Relaxed structures from a DFT study of a free-standing (011) film of 8 cation layers cut from polar orthorhombic (Pca21) ZrO2; polar axis c, with 1 × (O replaced by N on the positive face and H⁺ added on the negative face) per 38 Å² cell

They can include metastable forms, forms that only their symmetry keeps from distorting, and reference structures, such as a clean host or a free molecule. Many lattices were held, and may come from another functional. Learned potentials proposed many of the starting structures, and made any amorphous part.

A film (1 H, 1 N, 31 O and 16 Zr atoms), relaxed in r2SCAN+rVV10:
49
Lattice="5.2732 0 0 0 7.1749 0 0 0 27.4" pbc="T T F"
O 4.113 1.708 6.988
O 1.383 1.793 6.999
O 0.98 5.308 7.224
Zr 0.227 0.092 7.339
Zr 0.026 3.398 7.544
O 3.665 4.557 7.47
Zr 2.77 1.667 8.602
O 3.991 6.999 8.713
Zr 2.475 5.398 8.848
N 1.338 0.114 8.997
O 1.604 3.426 9.151
O 4.447 2.767 9.302
O 3.871 5.159 10.525
Zr 5.094 7.084 10.607
O 1.259 5.416 10.816
O 3.296 1.009 10.886
Zr 0.154 3.609 10.887
O 0.689 1.586 11.421
O 4.033 3.383 12.399
Zr 2.806 5.259 12.398
Zr 2.48 1.738 12.549
O 4.599 6.407 12.646
O 1.423 3.652 12.653
O 1.952 6.923 13.198
O 3.865 1.569 14.177
Zr 5.1 3.431 14.292
Zr 0.156 7.144 14.344
O 3.316 4.621 14.449
O 1.215 1.833 14.453
O 0.677 5.142 14.968
O 4.033 6.918 15.94
Zr 2.782 1.664 16.01
Zr 2.447 5.3 16.124
O 1.403 0.024 16.25
O 4.55 2.863 16.3
O 1.905 3.33 16.775
O 3.828 5.157 17.768
Zr 5.104 6.979 17.759
O 3.348 1.027 17.995
Zr 0.075 3.529 18.136
O 1.208 5.39 18.05
O 0.693 1.517 18.511
Zr 2.715 5.162 19.534
Zr 2.408 1.679 19.597
O 3.898 3.275 19.603
O 4.619 6.339 19.795
O 1.44 3.577 19.873
O 2.092 6.979 20.349
H 0.076 6.506 20.412

A film (1 H, 1 N, 31 O and 16 Zr atoms), relaxed in r2SCAN+rVV10:
49
Lattice="5.2732 0 0 0 7.1749 0 0 0 27.5" pbc="T T F"
O 4.195 1.73 7.008
O 1.446 1.758 7.153
O 1.048 5.325 7.337
Zr 0.21 0.082 7.413
O 3.725 4.508 7.499
Zr 0.141 3.395 7.622
Zr 2.897 1.639 8.681
N 4.059 6.995 8.79
Zr 2.607 5.379 8.886
O 1.4 0.108 9.09
O 1.673 3.419 9.248
O 4.506 2.793 9.348
O 3.884 5.125 10.627
Zr 5.086 7.068 10.689
O 1.275 5.439 10.879
O 3.31 1.047 10.956
Zr 0.194 3.615 10.959
O 0.712 1.585 11.457
O 4.058 3.381 12.485
Zr 2.806 5.255 12.478
Zr 2.486 1.738 12.623
O 1.437 3.648 12.728
O 4.576 6.432 12.721
O 1.94 6.927 13.265
O 3.858 1.57 14.262
Zr 5.097 3.43 14.374
Zr 0.152 7.147 14.422
O 1.209 1.834 14.53
O 3.314 4.626 14.53
O 0.675 5.146 15.036
O 4.028 6.919 16.021
Zr 2.775 1.666 16.09
Zr 2.441 5.302 16.203
O 1.397 0.025 16.33
O 4.542 2.867 16.383
O 1.895 3.334 16.85
O 3.82 5.159 17.85
Zr 5.097 6.981 17.838
O 3.342 1.03 18.076
O 1.2 5.391 18.131
Zr 0.067 3.53 18.217
O 0.687 1.519 18.591
Zr 2.708 5.164 19.616
Zr 2.401 1.68 19.678
O 3.892 3.277 19.687
O 4.611 6.343 19.876
O 1.433 3.579 19.954
O 2.084 6.981 20.43
H 0.069 6.509 20.492

A film (1 H, 1 N, 31 O and 16 Zr atoms), relaxed in r2SCAN+rVV10:
49
Lattice="5.2732 0 0 0 7.1749 0 0 0 27.4" pbc="T T F"
O 1.585 1.524 7.024
O 4.355 1.536 7.015
O 4.342 5.043 7.037
O 1.551 5.185 7.164
Zr 0.263 3.296 7.415
Zr 0.391 6.963 7.361
Zr 2.961 1.548 8.587
Zr 3.018 5.024 8.593
O 4.182 6.91 8.789
O 1.635 3.288 9.034
N 4.249 3.257 8.973
O 1.47 7.107 9.041
O 3.778 5.226 10.607
Zr 0.095 3.551 10.748
Zr 5.165 6.988 10.696
O 3.406 1.164 10.758
O 1.131 5.31 10.886
O 0.745 1.589 11.237
O 4.067 3.38 12.368
Zr 2.734 5.215 12.393
Zr 2.507 1.731 12.472
O 1.444 3.562 12.641
O 4.497 6.514 12.654
O 1.869 6.953 13.042
O 3.842 1.582 14.154
Zr 5.111 3.421 14.242
Zr 0.143 7.155 14.334
O 1.204 1.809 14.436
O 3.33 4.634 14.428
O 0.704 5.151 14.879
O 4.031 6.919 15.923
Zr 2.776 1.667 15.984
Zr 2.446 5.29 16.1
O 1.406 0.01 16.231
O 4.544 2.871 16.275
O 1.893 3.334 16.739
O 3.819 5.158 17.749
Zr 5.1 6.977 17.743
O 3.348 1.036 17.973
O 1.194 5.38 18.03
Zr 0.064 3.521 18.11
O 0.694 1.516 18.484
Zr 2.706 5.157 19.513
Zr 2.405 1.676 19.577
O 3.894 3.275 19.585
O 4.607 6.351 19.778
O 1.436 3.571 19.852
O 2.078 6.973 20.323
H 0.075 6.503 20.385
